Relaxed crystal structures

Hf23Sn12 (P-62m), no spin, relaxed in r2SCAN:
{"group": "P-62m", "cell": {"a": 8.591, "c": 11.881}, "sites": [["Hf", "1b", 0, 0, 0.5], ["Hf", "2c", "1/3", "2/3", 0], ["Hf", "2d", "1/3", "2/3", 0.5], ["Hf", "6i", 0.3337, 0, 0.2517], ["Hf", "6i", 0.6647, 0, 0.1281], ["Hf", "6i", 0.666, 0, 0.3753], ["Sn", "2e", 0, 0, 0.2411], ["Sn", "4h", "1/3", "2/3", 0.2493], ["Sn", "3f", 0.3053, 0, 0], ["Sn", "3g", 0.3322, 0, 0.5]]}

Hf2Al (P63/mmc), relaxed in r2SCAN:
{"group": "P6_3/mmc", "cell": {"a": 4.818, "c": 5.888}, "sites": [["Hf", "2a", 0, 0, 0], ["Hf", "2c", "1/3", "2/3", 0.25], ["Al", "2d", "1/3", "2/3", 0.75]]}

Hf23In12 (P-62m), no spin, relaxed in r2SCAN:
{"group": "P-62m", "cell": {"a": 8.609, "c": 11.982}, "sites": [["Hf", "1b", 0, 0, 0.5], ["Hf", "2c", "1/3", "2/3", 0], ["Hf", "2d", "1/3", "2/3", 0.5], ["Hf", "6i", 0.3338, 0, 0.2526], ["Hf", "6i", 0.6584, 0, 0.1284], ["Hf", "6i", 0.6679, 0, 0.3722], ["In", "2e", 0, 0, 0.232], ["In", "4h", "1/3", "2/3", 0.251], ["In", "3f", 0.3046, 0, 0], ["In", "3g", 0.3327, 0, 0.5]]}

Hf2In (P63/mmc), relaxed in r2SCAN:
{"group": "P6_3/mmc", "cell": {"a": 4.991, "c": 5.999}, "sites": [["Hf", "2a", 0, 0, 0], ["Hf", "2c", "1/3", "2/3", 0.25], ["In", "2d", "1/3", "2/3", 0.75]]}

Hf2Ru (P-3m1), relaxed in PBEsol:
{"group": "P-3m1", "cell": {"a": 4.673, "c": 5.652}, "sites": [["Hf", "1a", 0, 0, 0], ["Hf", "1b", 0, 0, 0.5], ["Hf", "2d", "1/3", "2/3", 0.1889], ["Ru", "2d", "1/3", "2/3", 0.6738]]}

Hf2Re (Cmcm), relaxed in r2SCAN:
{"group": "Cmcm", "cell": {"a": 3.332, "b": 14.444, "c": 4.769}, "sites": [["Hf", "4c", 0, 0.4236, 0.25], ["Hf", "4c", 0, 0.7267, 0.25], ["Re", "4c", 0, 0.0799, 0.25]]}

Hf2Sn (C2/m), relaxed in r2SCAN:
{"group": "C2/m", "cell": {"a": 14.177, "b": 14.697, "c": 10.136, "beta": 91.94}, "sites": [["Hf", "4i", 0.2234, 0, 0.8047], ["Hf", "4g", 0, 0.3365, 0], ["Hf", "4h", 0, 0.1641, 0.5], ["Hf", "8j", 0.1675, 0.3337, 0.1665], ["Hf", "8j", 0.3354, 0.3337, 0.3308], ["Hf", "4i", -0.0045, 0, 0.2436], ["Hf", "4i", 0.3508, 0, 0.555], ["Hf", "4i", 0.6728, 0, 0.9137], ["Hf", "8j", 0.1298, 0.1126, -0.0056], ["Hf", "8j", 0.4591, 0.1266, 0.3359], ["Hf", "8j", 0.7879, 0.1231, 0.6677], ["Sn", "4i", 0.8739, 0, 0.4834], ["Sn", "4i", 0.5534, 0, 0.1616], ["Sn", "8j", 0.1834, 0.3032, 0.8802], ["Sn", "8j", 0.5224, 0.306, 0.2085], ["Sn", "8j", 0.851, 0.301, 0.5482]]}

Hf29Sn18 (R32), no spin, relaxed in r2SCAN:
{"group": "R32", "cell": {"a": 14.516, "c": 17.074}, "sites": [["Hf", "3a", 0, 0, 0], ["Hf", "6c", 0, 0, 0.1673], ["Hf", "6c", 0, 0, 0.3389], ["Hf", "9d", 0.6675, 0, 0], ["Hf", "9e", 0.6673, 0, 0.5], ["Hf", "18f", 0.0783, 0.4925, 0.0813], ["Hf", "18f", 0.0804, 0.2518, 0.7488], ["Hf", "18f", 0.0801, 0.4973, 0.7503], ["Sn", "18f", 0.0691, 0.8718, 0.5795], ["Sn", "18f", 0.0699, 0.8687, 0.2505], ["Sn", "18f", 0.0725, 0.8703, 0.9161]]}

Hf2Sb (I4/mmm), relaxed in r2SCAN:
{"group": "I4/mmm", "cell": {"a": 4.118, "c": 15.492}, "sites": [["Hf", "4c", 0, 0.5, 0], ["Hf", "4e", 0, 0, 0.3266], ["Sb", "4e", 0, 0, 0.1401]]}

Hf2Sb (P4/nmm), relaxed in PBEsol:
{"group": "P4/nmm", "origin": 2, "cell": {"a": 4.03, "c": 7.879}, "sites": [["Hf", "2a", 0.75, 0.25, 0], ["Hf", "2c", 0.25, 0.25, 0.3623], ["Sb", "2c", 0.25, 0.25, 0.7271]]}

Hf2Sb (I4/mmm), relaxed in PBEsol:
{"group": "I4/mmm", "cell": {"a": 4.081, "c": 15.395}, "sites": [["Hf", "4c", 0, 0.5, 0], ["Hf", "4e", 0, 0, 0.3265], ["Sb", "4e", 0, 0, 0.1399]]}

Hf2Sb (I4/mmm), relaxed in PBEsol:
{"group": "I4/mmm", "cell": {"a": 4.054, "c": 31.151}, "sites": [["Hf", "4d", 0, 0.5, 0.25], ["Hf", "4c", 0, 0.5, 0], ["Hf", "4e", 0, 0, 0.1608], ["Hf", "4e", 0, 0, 0.4119], ["Sb", "4e", 0, 0, 0.0691], ["Sb", "4e", 0, 0, 0.319]]}

Hf2Sb (I4/mmm), relaxed in r2SCAN:
{"group": "I4/mmm", "cell": {"a": 4.098, "c": 31.249}, "sites": [["Hf", "4d", 0, 0.5, 0.25], ["Hf", "4c", 0, 0.5, 0], ["Hf", "4e", 0, 0, 0.1612], ["Hf", "4e", 0, 0, 0.4121], ["Sb", "4e", 0, 0, 0.0693], ["Sb", "4e", 0, 0, 0.3192]]}

Hf2Sb (Pnnm), relaxed in r2SCAN:
{"group": "Pnnm", "cell": {"a": 13.011, "b": 16.077, "c": 3.851}, "sites": [["Hf", "4g", 0.0267, 0.1019, 0], ["Hf", "4g", 0.0781, 0.5712, 0], ["Hf", "4g", 0.3112, 0.7002, 0], ["Hf", "4g", 0.3631, 0.478, 0], ["Hf", "4g", 0.3938, 0.9226, 0], ["Hf", "4g", 0.3956, 0.2346, 0], ["Sb", "4g", 0.0618, 0.2862, 0], ["Sb", "4g", 0.1923, 0.8494, 0], ["Sb", "4g", 0.2567, 0.0787, 0]]}

Hf2Sb (C2/m), relaxed in r2SCAN:
{"group": "C2/m", "cell": {"a": 10.78, "b": 3.733, "c": 7.411, "beta": 115.58}, "sites": [["Hf", "4i", 0.0293, 0, 0.2976], ["Hf", "4i", 0.3499, 0, 0.9527], ["Sb", "4i", 0.3292, 0, 0.3523]]}
